Relaxed point defects in AgCuGa2O4 (P-6m2)

Each is one defect in a periodic cell, named by the atoms that it adds and removes. Nearby atoms may have rearranged, and its site needn't be the most stable one. Unless it was free, the lattice is the bulk crystal's, which may come from another functional.

Ga in place of one Cu atom (Ag12Cu11Ga25O48, charge +2), relaxed in r2SCAN:
96
Lattice="8.9266 5.1538 0 0 10.3076 0 0 0 11.9235" pbc="T T T"
Ag 0.002 0.005 -0.001
Ag 1.476 2.583 0
Ag 4.454 2.576 -0.001
Ag 0.001 5.166 -0.001
Ag 2.974 5.155 -0.001
Ag 5.946 5.154 -0.001
Ag 1.496 7.737 -0.001
Ag 4.477 7.73 0
Ag 7.453 7.744 -0.001
Ag 2.981 10.307 0
Ag 5.953 10.313 -0.001
Ag 7.438 12.892 -0.001
O -0.001 0.016 2.12
O 1.458 2.574 2.13
O 4.449 2.577 2.1
O 0.001 5.169 2.1
O 2.974 5.155 2.101
O 5.947 5.152 2.096
O 1.496 7.747 2.104
O 4.484 7.727 2.105
O 7.466 7.735 2.123
O 2.979 10.304 2.101
O 5.956 10.314 2.102
O 7.438 12.904 2.101
Ga 2.971 3.441 3.105
Ga 5.937 3.433 3.082
Ga 0.002 3.47 3.116
Ga 1.491 6.023 3.095
Ga 4.46 6.013 3.099
Ga 7.421 6.015 3.054
Ga 0.004 8.586 3.09
Ga 2.993 8.587 3.093
Ga 5.959 8.6 3.104
Ga 1.508 11.167 3.078
Ga 4.468 11.168 3.1
Ga 7.441 11.179 3.095
O 2.972 1.715 4.122
O 1.49 4.305 4.123
O 4.469 4.298 4.121
O 7.438 4.302 4.128
O 0.004 6.885 4.119
O 2.981 6.879 4.119
O 5.974 6.865 4.127
O 4.467 9.45 4.119
O 1.485 9.462 4.13
O 7.442 9.46 4.124
O 5.956 12.04 4.117
O 8.925 6.851 4.22
Cu 4.446 4.291 5.961
Cu 1.512 4.359 5.961
Ga 8.772 6.244 5.962
Cu 0.002 6.847 5.961
Cu 5.994 6.848 5.962
Cu 2.967 6.866 5.961
Cu 1.504 9.457 5.962
Cu 4.473 9.452 5.962
Cu 7.41 9.531 5.962
Cu 3.006 12.016 5.961
Cu 5.969 12.048 5.961
Cu 7.374 14.551 5.961
O 8.922 6.854 7.703
O 2.97 1.717 7.801
O 1.487 4.307 7.799
O 4.466 4.3 7.802
O 7.436 4.304 7.794
O 0.002 6.887 7.803
O 2.979 6.882 7.804
O 5.971 6.867 7.797
O 1.482 9.464 7.793
O 4.463 9.452 7.804
O 7.44 9.463 7.799
O 5.953 12.041 7.805
Ga 2.968 3.443 8.817
Ga 5.935 3.434 8.84
Ga -0.001 3.472 8.807
Ga 1.489 6.024 8.827
Ga 4.458 6.015 8.823
Ga 0.002 8.588 8.833
Ga 2.991 8.589 8.831
Ga 5.956 8.602 8.818
Ga 1.506 11.168 8.845
Ga 4.466 11.17 8.823
Ga 7.438 11.181 8.827
Ga 7.419 6.017 8.869
O 1.456 2.575 9.793
O 4.447 2.579 9.822
O 0 5.171 9.823
O 2.972 5.157 9.821
O 5.945 5.153 9.825
O 8.924 5.171 9.803
O 1.494 7.748 9.818
O 4.482 7.729 9.818
O 7.464 7.736 9.799
O 2.977 10.305 9.822
O 5.954 10.316 9.821
O 7.436 12.905 9.821

Ga in place of one Cu atom (Ag12Cu11Ga25O48, charge +1, atomic moments summing to 0.9 μB), relaxed in r2SCAN:
96
Lattice="8.9266 5.1538 0 0 10.3076 0 0 0 11.9235" pbc="T T T"
Ag 0.001 0.005 -0.001
Ag 1.485 2.585 -0.001
Ag 4.459 2.579 -0.001
Ag 0.002 5.158 0
Ag 2.976 5.158 -0.001
Ag 5.947 5.158 0
Ag 1.49 7.733 -0.001
Ag 4.469 7.734 0
Ag 7.445 7.743 0
Ag 2.979 10.311 -0.001
Ag 5.951 10.312 -0.001
Ag 7.44 12.884 -0.001
O 0 0.011 2.103
O 1.478 2.582 2.11
O 4.456 2.579 2.097
O 0.002 5.162 2.1
O 2.977 5.16 2.098
O 5.946 5.159 2.09
O 1.491 7.739 2.096
O 4.473 7.733 2.1
O 7.452 7.739 2.108
O 2.979 10.311 2.095
O 5.952 10.313 2.098
O 7.44 12.888 2.09
Ga 1.499 0.865 3.079
Ga 2.975 3.444 3.104
Ga 5.944 3.434 3.081
Ga 0.003 3.458 3.114
Ga 1.492 6.021 3.097
Ga 4.462 6.017 3.1
Ga 7.43 6.017 3.063
Ga 0.001 8.588 3.089
Ga 2.984 8.592 3.091
Ga 5.955 8.598 3.103
Ga 4.467 11.17 3.1
Ga 7.44 11.174 3.095
O 2.975 1.719 4.116
O 1.494 4.308 4.119
O 4.468 4.299 4.115
O 0.003 6.881 4.115
O 2.981 6.881 4.116
O 5.967 6.869 4.116
O 1.493 9.454 4.108
O 4.465 9.452 4.115
O 7.439 9.46 4.119
O 5.955 12.035 4.114
O 7.427 14.594 4.098
O 0.007 1.729 4.158
Cu 4.457 4.29 5.961
Cu 1.521 4.365 5.961
Ga 8.773 6.225 5.962
Cu 5.987 6.845 5.962
Cu 2.97 6.877 5.962
Cu 1.507 9.451 5.961
Cu 4.469 9.455 5.961
Cu 7.407 9.52 5.962
Cu 3.007 12.017 5.961
Cu 5.965 12.043 5.961
Cu 8.926 12.009 5.961
Cu 7.366 14.544 5.961
O 0.005 1.731 7.765
O 2.973 1.72 7.806
O 1.492 4.309 7.804
O 4.466 4.301 7.808
O 7.425 4.288 7.825
O 0.001 6.882 7.808
O 2.979 6.883 7.807
O 5.965 6.871 7.807
O 1.491 9.455 7.813
O 4.463 9.453 7.807
O 7.437 9.462 7.804
O 5.953 12.036 7.809
Ga 1.498 0.866 8.843
Ga 2.973 3.445 8.818
Ga 5.942 3.436 8.842
Ga 0.001 3.459 8.809
Ga 1.49 6.022 8.826
Ga 4.461 6.018 8.823
Ga -0.001 8.589 8.833
Ga 2.983 8.593 8.832
Ga 5.954 8.6 8.82
Ga 4.465 11.172 8.822
Ga 7.438 11.176 8.827
Ga 7.428 6.018 8.86
O 1.476 2.584 9.812
O 4.454 2.581 9.825
O 0.001 5.163 9.823
O 2.975 5.161 9.824
O 5.944 5.16 9.833
O 8.926 5.166 9.818
O 1.49 7.74 9.826
O 4.472 7.734 9.823
O 7.451 7.74 9.815
O 2.977 10.312 9.827
O 5.951 10.315 9.824
O 7.438 12.89 9.832
